Relaxed structures from a DFT study of an adlayer of N(CH3)2 on N-terminated ε-TaN(10-11)

They can include metastable forms and reference structures, such as a clean host or a free molecule. Learned potentials proposed many of the starting structures, and made any amorphous part.

A slab (C2H6N49Ta48), relaxed in rev-vdW-DF2 with the first 56 atoms held:
105
Lattice="10.7408 0 0 0 10.4199 0 0 0 27.5" pbc="T T F"
N 3.712 1.023 6
N 9.083 3.628 6
N 3.712 6.233 6
N 9.083 8.838 6
Ta 5.541 0 6.553
Ta 0.17 2.605 6.553
Ta 5.541 5.21 6.553
Ta 0.17 7.815 6.553
Ta 2.224 0 6.961
N 7.594 0.559 6.961
Ta 7.594 2.605 6.961
N 2.224 3.164 6.961
Ta 2.224 5.21 6.961
N 7.594 5.769 6.961
Ta 7.594 7.815 6.961
N 2.224 8.374 6.961
Ta 9.648 0 7.369
Ta 4.277 2.605 7.369
Ta 9.648 5.21 7.369
Ta 4.277 7.815 7.369
N 0.735 1.023 7.922
N 6.106 3.628 7.922
N 0.735 6.233 7.922
N 6.106 8.838 7.922
N 5.292 1.023 8.447
N 10.662 3.628 8.447
N 5.292 6.233 8.447
N 10.662 8.838 8.447
Ta 7.12 0 9
Ta 1.75 2.605 9
Ta 7.12 5.21 9
Ta 1.75 7.815 9
Ta 3.803 0 9.408
N 9.174 0.559 9.408
Ta 9.174 2.605 9.408
N 3.803 3.164 9.408
Ta 3.803 5.21 9.408
N 9.174 5.769 9.408
Ta 9.174 7.815 9.408
N 3.803 8.374 9.408
Ta 0.486 0 9.816
Ta 5.857 2.605 9.816
Ta 0.486 5.21 9.816
Ta 5.857 7.815 9.816
N 2.315 1.023 10.369
N 7.685 3.628 10.369
N 2.315 6.233 10.369
N 7.685 8.838 10.369
N 6.872 1.023 10.894
N 1.501 3.628 10.894
N 6.872 6.233 10.894
N 1.501 8.838 10.894
Ta 8.7 0 11.447
Ta 3.33 2.605 11.447
Ta 8.7 5.21 11.447
Ta 3.33 7.815 11.447
N 5.377 3.162 11.844
Ta 5.381 5.206 11.85
Ta 0.015 7.805 11.844
Ta 5.39 10.401 11.85
N 0.01 0.55 11.856
Ta 0.026 2.591 11.859
N 0.019 5.765 11.86
N 5.383 8.363 11.857
Ta 7.436 2.602 12.265
Ta 2.084 5.21 12.274
Ta 7.436 7.811 12.264
Ta 2.065 10.415 12.266
N 3.904 1.016 12.79
N 9.274 3.624 12.796
N 3.891 6.244 12.8
N 9.272 8.838 12.793
N 8.412 0.999 13.338
N 8.412 6.208 13.332
N 3.043 8.815 13.33
N 3.055 3.594 13.382
Ta 10.347 0.017 13.935
Ta 4.999 2.598 13.909
Ta 10.352 5.239 13.929
Ta 4.977 7.811 13.933
N 1.636 0.576 14.327
Ta 1.487 2.588 14.282
N 7.003 3.189 14.326
Ta 6.846 5.202 14.253
N 1.6 5.839 14.261
Ta 1.487 7.829 14.255
N 7.002 8.396 14.315
Ta 6.866 10.405 14.269
Ta 3.733 0.023 14.591
Ta 9.105 2.63 14.592
Ta 9.097 7.842 14.591
Ta 3.679 5.194 14.741
N 5.385 6.175 15.149
N 5.377 0.976 15.156
N 10.735 3.59 15.155
N 10.734 8.796 15.16
N 2.972 4.701 16.567
H 1.06 5.586 16.697
H 4.853 3.749 16.872
C 1.812 5.115 17.339
C 3.941 4.017 17.429
H 3.512 3.078 17.828
H 1.343 4.248 17.839
H 2.116 5.835 18.122
H 4.228 4.665 18.277

A slab (C2H6N49Ta48), relaxed in rev-vdW-DF2 with the first 56 atoms held:
105
Lattice="10.7408 0 0 0 10.4199 0 0 0 27.5" pbc="T T F"
N 3.712 1.023 6
N 9.083 3.628 6
N 3.712 6.233 6
N 9.083 8.838 6
Ta 5.541 0 6.553
Ta 0.17 2.605 6.553
Ta 5.541 5.21 6.553
Ta 0.17 7.815 6.553
Ta 2.224 0 6.961
N 7.594 0.559 6.961
Ta 7.594 2.605 6.961
N 2.224 3.164 6.961
Ta 2.224 5.21 6.961
N 7.594 5.769 6.961
Ta 7.594 7.815 6.961
N 2.224 8.374 6.961
Ta 9.648 0 7.369
Ta 4.277 2.605 7.369
Ta 9.648 5.21 7.369
Ta 4.277 7.815 7.369
N 0.735 1.023 7.922
N 6.106 3.628 7.922
N 0.735 6.233 7.922
N 6.106 8.838 7.922
N 5.292 1.023 8.447
N 10.662 3.628 8.447
N 5.292 6.233 8.447
N 10.662 8.838 8.447
Ta 7.12 0 9
Ta 1.75 2.605 9
Ta 7.12 5.21 9
Ta 1.75 7.815 9
Ta 3.803 0 9.408
N 9.174 0.559 9.408
Ta 9.174 2.605 9.408
N 3.803 3.164 9.408
Ta 3.803 5.21 9.408
N 9.174 5.769 9.408
Ta 9.174 7.815 9.408
N 3.803 8.374 9.408
Ta 0.486 0 9.816
Ta 5.857 2.605 9.816
Ta 0.486 5.21 9.816
Ta 5.857 7.815 9.816
N 2.315 1.023 10.369
N 7.685 3.628 10.369
N 2.315 6.233 10.369
N 7.685 8.838 10.369
N 6.872 1.023 10.894
N 1.501 3.628 10.894
N 6.872 6.233 10.894
N 1.501 8.838 10.894
Ta 8.7 0 11.447
Ta 3.33 2.605 11.447
Ta 8.7 5.21 11.447
Ta 3.33 7.815 11.447
N 0.006 0.557 11.844
Ta 0.01 2.601 11.85
Ta 5.385 5.2 11.843
Ta 0.02 7.796 11.85
N 5.39 3.16 11.86
N 0.012 5.758 11.857
N 5.38 8.365 11.856
Ta 5.397 10.406 11.859
Ta 7.455 2.605 12.273
Ta 2.066 5.206 12.264
Ta 7.436 7.81 12.266
Ta 2.066 10.416 12.265
N 3.903 1.019 12.796
N 9.261 3.639 12.8
N 3.901 6.233 12.793
N 9.274 8.831 12.79
N 3.041 3.603 13.332
N 8.414 6.21 13.33
N 3.041 8.814 13.338
N 8.425 0.99 13.381
Ta 4.981 2.635 13.929
Ta 10.348 5.207 13.933
Ta 4.976 7.833 13.935
Ta 10.369 10.413 13.909
N 1.633 0.585 14.327
Ta 1.476 2.597 14.253
N 6.97 3.235 14.26
Ta 6.857 5.225 14.255
N 1.631 5.791 14.315
Ta 1.495 7.801 14.269
N 7.007 8.391 14.327
Ta 6.857 10.403 14.282
Ta 3.735 0.026 14.592
Ta 3.726 5.237 14.591
Ta 9.103 7.838 14.591
Ta 9.049 2.589 14.741
N 0.015 3.57 15.149
N 5.365 0.986 15.155
N 5.363 6.191 15.161
N 0.006 8.791 15.156
N 8.338 2.101 16.566
H 6.432 2.997 16.69
H 10.208 1.129 16.874
C 7.182 2.529 17.336
C 9.3 1.41 17.43
H 8.861 0.479 17.835
H 6.708 1.669 17.844
H 7.491 3.254 18.113
H 9.596 2.059 18.275

A slab (C2H6N49Ta48), relaxed in rev-vdW-DF2 with the first 56 atoms held:
105
Lattice="10.7408 0 0 0 10.4199 0 0 0 27.5" pbc="T T F"
N 3.712 1.023 6
N 9.083 3.628 6
N 3.712 6.233 6
N 9.083 8.838 6
Ta 5.541 0 6.553
Ta 0.17 2.605 6.553
Ta 5.541 5.21 6.553
Ta 0.17 7.815 6.553
Ta 2.224 0 6.961
N 7.594 0.559 6.961
Ta 7.594 2.605 6.961
N 2.224 3.164 6.961
Ta 2.224 5.21 6.961
N 7.594 5.769 6.961
Ta 7.594 7.815 6.961
N 2.224 8.374 6.961
Ta 9.648 0 7.369
Ta 4.277 2.605 7.369
Ta 9.648 5.21 7.369
Ta 4.277 7.815 7.369
N 0.735 1.023 7.922
N 6.106 3.628 7.922
N 0.735 6.233 7.922
N 6.106 8.838 7.922
N 5.292 1.023 8.447
N 10.662 3.628 8.447
N 5.292 6.233 8.447
N 10.662 8.838 8.447
Ta 7.12 0 9
Ta 1.75 2.605 9
Ta 7.12 5.21 9
Ta 1.75 7.815 9
Ta 3.803 0 9.408
N 9.174 0.559 9.408
Ta 9.174 2.605 9.408
N 3.803 3.164 9.408
Ta 3.803 5.21 9.408
N 9.174 5.769 9.408
Ta 9.174 7.815 9.408
N 3.803 8.374 9.408
Ta 0.486 0 9.816
Ta 5.857 2.605 9.816
Ta 0.486 5.21 9.816
Ta 5.857 7.815 9.816
N 2.315 1.023 10.369
N 7.685 3.628 10.369
N 2.315 6.233 10.369
N 7.685 8.838 10.369
N 6.872 1.023 10.894
N 1.501 3.628 10.894
N 6.872 6.233 10.894
N 1.501 8.838 10.894
Ta 8.7 0 11.447
Ta 3.33 2.605 11.447
Ta 8.7 5.21 11.447
Ta 3.33 7.815 11.447
N 0.012 0.553 11.85
Ta 5.382 5.195 11.844
Ta 5.392 10.404 11.848
Ta 0.017 2.594 11.85
N 5.375 3.151 11.851
N 10.736 5.764 11.862
Ta 0.02 7.8 11.855
N 5.39 8.364 11.865
Ta 2.068 0.006 12.26
Ta 7.433 2.6 12.264
Ta 2.046 5.207 12.273
Ta 7.445 7.812 12.28
N 3.907 1.019 12.79
N 9.277 3.629 12.804
N 3.892 6.234 12.796
N 9.272 8.835 12.788
N 8.414 1.001 13.312
N 3.039 3.604 13.337
N 3.053 8.828 13.313
N 8.408 6.194 13.435
Ta 4.968 2.613 13.934
Ta 4.976 7.843 13.934
Ta 10.342 10.419 13.92
Ta 10.326 5.188 13.963
Ta 6.797 5.163 14.219
Ta 1.532 7.826 14.243
Ta 6.876 0.015 14.277
N 1.638 0.587 14.312
Ta 1.495 2.587 14.272
N 6.999 3.164 14.319
N 1.613 5.796 14.318
N 7 8.424 14.325
Ta 3.728 0.029 14.596
Ta 9.103 2.58 14.59
Ta 3.719 5.242 14.589
Ta 9.061 7.895 14.658
N 0.05 8.805 15.124
N 5.369 0.976 15.164
N 10.732 3.536 15.183
N 5.353 6.193 15.154
N 9.733 6.27 15.966
H 7.621 5.871 16.251
H 0.989 6.846 16.523
C 8.611 5.687 16.725
H 8.736 4.598 16.889
C 0.101 6.356 16.942
H 0.395 5.343 17.267
H 8.521 6.17 17.716
H 10.536 6.949 17.821

A slab (C4H12N50Ta48), relaxed in rev-vdW-DF2 with the first 56 atoms held:
114
Lattice="10.7408 0 0 0 10.4199 0 0 0 27.5" pbc="T T F"
N 3.712 1.023 6
N 9.083 3.628 6
N 3.712 6.233 6
N 9.083 8.838 6
Ta 5.541 0 6.553
Ta 0.17 2.605 6.553
Ta 5.541 5.21 6.553
Ta 0.17 7.815 6.553
Ta 2.224 0 6.961
N 7.594 0.559 6.961
Ta 7.594 2.605 6.961
N 2.224 3.164 6.961
Ta 2.224 5.21 6.961
N 7.594 5.769 6.961
Ta 7.594 7.815 6.961
N 2.224 8.374 6.961
Ta 9.648 0 7.369
Ta 4.277 2.605 7.369
Ta 9.648 5.21 7.369
Ta 4.277 7.815 7.369
N 0.735 1.023 7.922
N 6.106 3.628 7.922
N 0.735 6.233 7.922
N 6.106 8.838 7.922
N 5.292 1.023 8.447
N 10.662 3.628 8.447
N 5.292 6.233 8.447
N 10.662 8.838 8.447
Ta 7.12 0 9
Ta 1.75 2.605 9
Ta 7.12 5.21 9
Ta 1.75 7.815 9
Ta 3.803 0 9.408
N 9.174 0.559 9.408
Ta 9.174 2.605 9.408
N 3.803 3.164 9.408
Ta 3.803 5.21 9.408
N 9.174 5.769 9.408
Ta 9.174 7.815 9.408
N 3.803 8.374 9.408
Ta 0.486 0 9.816
Ta 5.857 2.605 9.816
Ta 0.486 5.21 9.816
Ta 5.857 7.815 9.816
N 2.315 1.023 10.369
N 7.685 3.628 10.369
N 2.315 6.233 10.369
N 7.685 8.838 10.369
N 6.872 1.023 10.894
N 1.501 3.628 10.894
N 6.872 6.233 10.894
N 1.501 8.838 10.894
Ta 8.7 0 11.447
Ta 3.33 2.605 11.447
Ta 8.7 5.21 11.447
Ta 3.33 7.815 11.447
N 0.009 0.554 11.844
Ta 0.011 2.597 11.848
Ta 5.392 5.201 11.85
N 0.009 5.764 11.844
Ta 0.011 7.807 11.848
Ta 5.392 10.411 11.85
N 5.389 3.158 11.861
N 5.389 8.368 11.86
Ta 7.452 2.603 12.272
Ta 2.066 5.205 12.262
Ta 7.452 7.812 12.272
Ta 2.066 10.415 12.262
N 3.9 1.021 12.796
N 9.262 3.634 12.793
N 3.9 6.231 12.796
N 9.262 8.844 12.793
N 3.041 3.602 13.33
N 3.041 8.812 13.33
N 8.427 0.99 13.377
N 8.428 6.2 13.377
Ta 4.976 2.631 13.931
Ta 10.369 5.177 13.906
Ta 4.976 7.841 13.93
Ta 10.369 10.387 13.906
Ta 6.848 0.001 14.265
N 1.63 0.572 14.32
Ta 1.48 2.585 14.252
N 6.97 3.22 14.263
Ta 6.848 5.211 14.265
N 1.63 5.782 14.32
Ta 1.48 7.795 14.252
N 6.97 8.43 14.263
Ta 3.727 0.02 14.589
Ta 3.727 5.23 14.589
Ta 9.051 2.581 14.735
Ta 9.051 7.79 14.735
N 0.019 3.562 15.149
N 0.018 8.772 15.149
N 5.353 0.982 15.158
N 5.353 6.192 15.158
N 8.347 2.082 16.566
N 8.345 7.289 16.565
H 6.452 3.007 16.692
H 6.452 8.214 16.691
H 10.196 1.076 16.877
H 10.195 6.283 16.877
C 7.192 2.518 17.335
C 7.191 7.724 17.334
C 9.291 1.367 17.43
C 9.289 6.573 17.429
H 8.832 0.44 17.824
H 6.701 1.659 17.829
H 8.83 5.644 17.82
H 6.699 6.865 17.827
H 7.507 3.226 18.126
H 7.505 8.432 18.126
H 9.591 2.003 18.285
H 9.588 7.207 18.286

A slab (C4H12N50Ta48), relaxed in rev-vdW-DF2 with the first 56 atoms held:
114
Lattice="10.7408 0 0 0 10.4199 0 0 0 27.5" pbc="T T F"
N 3.712 1.023 6
N 9.083 3.628 6
N 3.712 6.233 6
N 9.083 8.838 6
Ta 5.541 0 6.553
Ta 0.17 2.605 6.553
Ta 5.541 5.21 6.553
Ta 0.17 7.815 6.553
Ta 2.224 0 6.961
N 7.594 0.559 6.961
Ta 7.594 2.605 6.961
N 2.224 3.164 6.961
Ta 2.224 5.21 6.961
N 7.594 5.769 6.961
Ta 7.594 7.815 6.961
N 2.224 8.374 6.961
Ta 9.648 0 7.369
Ta 4.277 2.605 7.369
Ta 9.648 5.21 7.369
Ta 4.277 7.815 7.369
N 0.735 1.023 7.922
N 6.106 3.628 7.922
N 0.735 6.233 7.922
N 6.106 8.838 7.922
N 5.292 1.023 8.447
N 10.662 3.628 8.447
N 5.292 6.233 8.447
N 10.662 8.838 8.447
Ta 7.12 0 9
Ta 1.75 2.605 9
Ta 7.12 5.21 9
Ta 1.75 7.815 9
Ta 3.803 0 9.408
N 9.174 0.559 9.408
Ta 9.174 2.605 9.408
N 3.803 3.164 9.408
Ta 3.803 5.21 9.408
N 9.174 5.769 9.408
Ta 9.174 7.815 9.408
N 3.803 8.374 9.408
Ta 0.486 0 9.816
Ta 5.857 2.605 9.816
Ta 0.486 5.21 9.816
Ta 5.857 7.815 9.816
N 2.315 1.023 10.369
N 7.685 3.628 10.369
N 2.315 6.233 10.369
N 7.685 8.838 10.369
N 6.872 1.023 10.894
N 1.501 3.628 10.894
N 6.872 6.233 10.894
N 1.501 8.838 10.894
Ta 8.7 0 11.447
Ta 3.33 2.605 11.447
Ta 8.7 5.21 11.447
Ta 3.33 7.815 11.447
N 0.009 0.554 11.844
Ta 0.011 2.597 11.848
N 0.009 5.764 11.844
Ta 0.011 7.807 11.848
Ta 5.392 10.411 11.85
N 5.389 3.158 11.861
Ta 5.392 5.201 11.85
N 5.389 8.368 11.861
Ta 7.452 2.603 12.273
Ta 2.066 5.205 12.262
Ta 7.452 7.812 12.272
Ta 2.066 10.415 12.262
N 3.9 1.021 12.796
N 9.262 3.634 12.793
N 3.9 6.231 12.796
N 9.262 8.844 12.793
N 3.041 3.602 13.33
N 3.041 8.812 13.33
N 8.427 0.99 13.377
N 8.427 6.2 13.377
Ta 4.976 2.631 13.931
Ta 10.369 5.177 13.906
Ta 4.976 7.841 13.931
Ta 10.369 10.387 13.906
Ta 6.848 0.001 14.265
N 1.63 0.572 14.32
Ta 1.48 2.585 14.252
N 6.97 3.221 14.264
Ta 6.848 5.211 14.265
N 1.63 5.782 14.32
Ta 1.48 7.795 14.252
N 6.97 8.43 14.264
Ta 3.727 0.02 14.589
Ta 3.727 5.23 14.589
Ta 9.052 2.58 14.735
Ta 9.051 7.79 14.735
N 0.018 3.562 15.149
N 0.018 8.771 15.149
N 5.353 0.982 15.158
N 5.353 6.193 15.158
N 8.346 2.076 16.565
N 8.344 7.285 16.565
H 6.449 2.995 16.694
H 6.452 8.216 16.692
H 10.199 1.074 16.875
H 10.19 6.271 16.875
C 7.191 2.507 17.335
C 7.191 7.724 17.334
C 9.291 1.359 17.428
C 9.284 6.563 17.428
H 8.835 0.428 17.815
H 6.703 1.647 17.829
H 8.821 5.634 17.816
H 6.697 6.867 17.829
H 7.505 3.217 18.127
H 7.508 8.431 18.126
H 9.587 1.992 18.286
H 9.583 7.192 18.287

A slab (C4H12N50Ta48), relaxed in rev-vdW-DF2 with the first 56 atoms held:
114
Lattice="10.7408 0 0 0 10.4199 0 0 0 27.5" pbc="T T F"
N 3.712 1.023 6
N 9.083 3.628 6
N 3.712 6.233 6
N 9.083 8.838 6
Ta 5.541 0 6.553
Ta 0.17 2.605 6.553
Ta 5.541 5.21 6.553
Ta 0.17 7.815 6.553
Ta 2.224 0 6.961
N 7.594 0.559 6.961
Ta 7.594 2.605 6.961
N 2.224 3.164 6.961
Ta 2.224 5.21 6.961
N 7.594 5.769 6.961
Ta 7.594 7.815 6.961
N 2.224 8.374 6.961
Ta 9.648 0 7.369
Ta 4.277 2.605 7.369
Ta 9.648 5.21 7.369
Ta 4.277 7.815 7.369
N 0.735 1.023 7.922
N 6.106 3.628 7.922
N 0.735 6.233 7.922
N 6.106 8.838 7.922
N 5.292 1.023 8.447
N 10.662 3.628 8.447
N 5.292 6.233 8.447
N 10.662 8.838 8.447
Ta 7.12 0 9
Ta 1.75 2.605 9
Ta 7.12 5.21 9
Ta 1.75 7.815 9
Ta 3.803 0 9.408
N 9.174 0.559 9.408
Ta 9.174 2.605 9.408
N 3.803 3.164 9.408
Ta 3.803 5.21 9.408
N 9.174 5.769 9.408
Ta 9.174 7.815 9.408
N 3.803 8.374 9.408
Ta 0.486 0 9.816
Ta 5.857 2.605 9.816
Ta 0.486 5.21 9.816
Ta 5.857 7.815 9.816
N 2.315 1.023 10.369
N 7.685 3.628 10.369
N 2.315 6.233 10.369
N 7.685 8.838 10.369
N 6.872 1.023 10.894
N 1.501 3.628 10.894
N 6.872 6.233 10.894
N 1.501 8.838 10.894
Ta 8.7 0 11.447
Ta 3.33 2.605 11.447
Ta 8.7 5.21 11.447
Ta 3.33 7.815 11.447
Ta 0.005 2.605 11.843
Ta 5.386 5.196 11.842
N 5.377 8.369 11.843
N 0.016 0.561 11.852
N 5.392 3.156 11.858
N 0.012 5.756 11.855
Ta 0.027 7.797 11.858
Ta 5.385 10.415 11.855
Ta 2.084 0.001 12.274
Ta 7.455 2.603 12.27
Ta 2.064 5.203 12.262
Ta 7.437 7.81 12.263
N 3.892 1.031 12.8
N 9.258 3.638 12.8
N 3.9 6.226 12.788
N 9.275 8.831 12.793
N 3.041 3.601 13.325
N 8.414 6.209 13.329
N 8.425 0.99 13.377
N 3.053 8.801 13.379
Ta 10.367 0 13.912
Ta 4.98 2.603 13.924
Ta 10.344 5.202 13.932
Ta 4.992 7.804 13.907
Ta 1.469 2.613 14.242
N 6.963 3.225 14.249
N 1.6 0.618 14.271
Ta 6.861 5.215 14.255
N 1.633 5.773 14.318
Ta 1.491 7.785 14.28
N 7.004 8.38 14.328
Ta 6.847 10.395 14.256
Ta 3.725 5.226 14.587
Ta 9.104 7.832 14.59
Ta 9.031 2.602 14.749
Ta 3.694 10.393 14.738
N 5.386 0.964 15.143
N 0.003 3.572 15.153
N 5.364 6.182 15.159
N 10.739 8.789 15.153
N 8.305 2.231 16.593
N 3.033 9.865 16.577
H 1.114 0.275 16.684
H 6.355 3.038 16.65
H 4.907 8.902 16.879
H 10.216 1.396 16.967
C 7.114 2.625 17.323
C 1.876 10.28 17.348
C 4.003 9.184 17.438
C 9.279 1.622 17.496
H 6.669 1.756 17.844
H 8.893 0.671 17.91
H 3.568 8.255 17.856
H 1.431 9.423 17.888
H 2.162 0.624 18.097
H 7.37 3.385 18.086
H 9.516 2.305 18.334
H 4.3 9.841 18.278

A slab (C4H12N50Ta48), relaxed in rev-vdW-DF2 with the first 56 atoms held:
114
Lattice="10.7408 0 0 0 10.4199 0 0 0 27.5" pbc="T T F"
N 3.712 1.023 6
N 9.083 3.628 6
N 3.712 6.233 6
N 9.083 8.838 6
Ta 5.541 0 6.553
Ta 0.17 2.605 6.553
Ta 5.541 5.21 6.553
Ta 0.17 7.815 6.553
Ta 2.224 0 6.961
N 7.594 0.559 6.961
Ta 7.594 2.605 6.961
N 2.224 3.164 6.961
Ta 2.224 5.21 6.961
N 7.594 5.769 6.961
Ta 7.594 7.815 6.961
N 2.224 8.374 6.961
Ta 9.648 0 7.369
Ta 4.277 2.605 7.369
Ta 9.648 5.21 7.369
Ta 4.277 7.815 7.369
N 0.735 1.023 7.922
N 6.106 3.628 7.922
N 0.735 6.233 7.922
N 6.106 8.838 7.922
N 5.292 1.023 8.447
N 10.662 3.628 8.447
N 5.292 6.233 8.447
N 10.662 8.838 8.447
Ta 7.12 0 9
Ta 1.75 2.605 9
Ta 7.12 5.21 9
Ta 1.75 7.815 9
Ta 3.803 0 9.408
N 9.174 0.559 9.408
Ta 9.174 2.605 9.408
N 3.803 3.164 9.408
Ta 3.803 5.21 9.408
N 9.174 5.769 9.408
Ta 9.174 7.815 9.408
N 3.803 8.374 9.408
Ta 0.486 0 9.816
Ta 5.857 2.605 9.816
Ta 0.486 5.21 9.816
Ta 5.857 7.815 9.816
N 2.315 1.023 10.369
N 7.685 3.628 10.369
N 2.315 6.233 10.369
N 7.685 8.838 10.369
N 6.872 1.023 10.894
N 1.501 3.628 10.894
N 6.872 6.233 10.894
N 1.501 8.838 10.894
Ta 8.7 0 11.447
Ta 3.33 2.605 11.447
Ta 8.7 5.21 11.447
Ta 3.33 7.815 11.447
Ta 5.376 0 11.843
Ta 0.016 2.591 11.842
N 0.006 5.764 11.843
N 0.021 0.551 11.858
N 5.383 3.152 11.855
Ta 5.397 5.192 11.858
Ta 0.015 7.811 11.855
N 5.387 8.376 11.852
Ta 7.435 2.598 12.262
Ta 2.067 5.205 12.263
Ta 7.454 7.816 12.274
Ta 2.085 10.418 12.27
N 3.888 1.034 12.8
N 9.27 3.621 12.788
N 3.905 6.226 12.793
N 9.263 8.846 12.8
N 8.412 0.997 13.325
N 3.044 3.604 13.329
N 8.424 6.197 13.38
N 3.054 8.805 13.378
Ta 4.974 2.598 13.932
Ta 10.362 5.2 13.907
Ta 4.996 7.816 13.912
Ta 10.35 10.419 13.924
Ta 6.84 0.008 14.241
N 1.593 0.621 14.249
Ta 1.49 2.611 14.255
N 7.004 3.168 14.318
Ta 6.861 5.18 14.28
N 1.634 5.776 14.328
Ta 1.476 7.79 14.255
N 6.97 8.434 14.271
Ta 9.096 2.622 14.587
Ta 3.734 5.227 14.59
Ta 9.065 7.789 14.738
Ta 3.661 10.418 14.75
N 0.016 8.78 15.143
N 5.374 0.968 15.152
N 10.735 3.578 15.159
N 5.369 6.184 15.153
N 8.403 7.265 16.578
N 2.938 10.06 16.597
H 0.989 0.447 16.651
H 6.484 8.096 16.683
H 10.275 6.298 16.881
H 4.848 9.222 16.972
C 1.748 0.036 17.325
C 7.246 7.682 17.348
C 9.372 6.585 17.441
C 3.915 9.457 17.503
H 1.302 9.589 17.849
H 8.936 5.659 17.862
H 6.801 6.826 17.89
H 3.526 8.512 17.93
H 2.003 0.798 18.086
H 7.532 8.447 18.096
H 9.673 7.243 18.278
H 4.158 10.149 18.332

A slab (C6H18N51Ta48), relaxed in rev-vdW-DF2 with the first 56 atoms held:
123
Lattice="10.7408 0 0 0 10.4199 0 0 0 27.5" pbc="T T F"
N 3.712 1.023 6
N 9.083 3.628 6
N 3.712 6.233 6
N 9.083 8.838 6
Ta 5.541 0 6.553
Ta 0.17 2.605 6.553
Ta 5.541 5.21 6.553
Ta 0.17 7.815 6.553
Ta 2.224 0 6.961
N 7.594 0.559 6.961
Ta 7.594 2.605 6.961
N 2.224 3.164 6.961
Ta 2.224 5.21 6.961
N 7.594 5.769 6.961
Ta 7.594 7.815 6.961
N 2.224 8.374 6.961
Ta 9.648 0 7.369
Ta 4.277 2.605 7.369
Ta 9.648 5.21 7.369
Ta 4.277 7.815 7.369
N 0.735 1.023 7.922
N 6.106 3.628 7.922
N 0.735 6.233 7.922
N 6.106 8.838 7.922
N 5.292 1.023 8.447
N 10.662 3.628 8.447
N 5.292 6.233 8.447
N 10.662 8.838 8.447
Ta 7.12 0 9
Ta 1.75 2.605 9
Ta 7.12 5.21 9
Ta 1.75 7.815 9
Ta 3.803 0 9.408
N 9.174 0.559 9.408
Ta 9.174 2.605 9.408
N 3.803 3.164 9.408
Ta 3.803 5.21 9.408
N 9.174 5.769 9.408
Ta 9.174 7.815 9.408
N 3.803 8.374 9.408
Ta 0.486 0 9.816
Ta 5.857 2.605 9.816
Ta 0.486 5.21 9.816
Ta 5.857 7.815 9.816
N 2.315 1.023 10.369
N 7.685 3.628 10.369
N 2.315 6.233 10.369
N 7.685 8.838 10.369
N 6.872 1.023 10.894
N 1.501 3.628 10.894
N 6.872 6.233 10.894
N 1.501 8.838 10.894
Ta 8.7 0 11.447
Ta 3.33 2.605 11.447
Ta 8.7 5.21 11.447
Ta 3.33 7.815 11.447
Ta 0.01 2.605 11.847
Ta 5.378 5.205 11.841
Ta 0.023 7.802 11.848
N 5.379 8.365 11.84
N 0.015 0.557 11.851
N 5.389 3.162 11.851
N 0.022 5.76 11.857
Ta 5.386 10.412 11.853
Ta 7.455 2.603 12.272
Ta 2.083 5.205 12.269
Ta 7.436 7.808 12.258
Ta 2.083 10.418 12.27
N 3.893 1.028 12.794
N 9.259 3.636 12.801
N 3.888 6.236 12.793
N 9.271 8.83 12.792
N 8.412 6.205 13.323
N 8.423 0.987 13.38
N 3.057 3.595 13.378
N 3.057 8.802 13.372
Ta 4.996 2.572 13.905
Ta 10.346 5.208 13.921
Ta 4.995 7.777 13.898
Ta 10.357 10.418 13.912
Ta 1.466 2.593 14.236
Ta 6.844 5.205 14.241
Ta 6.848 10.378 14.248
N 1.599 0.599 14.272
N 6.964 3.211 14.265
N 1.593 5.816 14.251
Ta 1.483 7.805 14.267
N 7.002 8.365 14.32
Ta 9.095 7.824 14.586
Ta 3.66 5.205 14.747
Ta 3.692 10.379 14.731
Ta 9.048 2.597 14.752
N 5.387 0.948 15.141
N 0.007 3.573 15.141
N 5.378 6.171 15.149
N 10.724 8.787 15.155
N 8.404 2.224 16.628
H 6.377 2.759 16.641
N 2.952 4.865 16.607
N 3.023 9.797 16.558
H 1.113 0.234 16.68
H 0.98 5.621 16.651
H 4.875 8.788 16.853
H 10.389 1.613 17.049
H 4.893 4.116 17.007
C 7.181 2.527 17.344
C 1.743 5.22 17.327
C 1.872 10.219 17.336
C 3.97 9.073 17.411
C 3.938 4.291 17.52
C 9.424 1.739 17.556
H 1.314 4.335 17.835
H 3.513 8.142 17.797
H 3.588 3.318 17.919
H 1.415 9.362 17.865
H 9.134 0.76 17.985
H 6.856 1.661 17.953
H 7.332 3.384 18.03
H 2.17 0.547 18.097
H 1.97 5.976 18.105
H 4.271 9.7 18.273
H 9.566 2.459 18.385
H 4.127 4.975 18.371
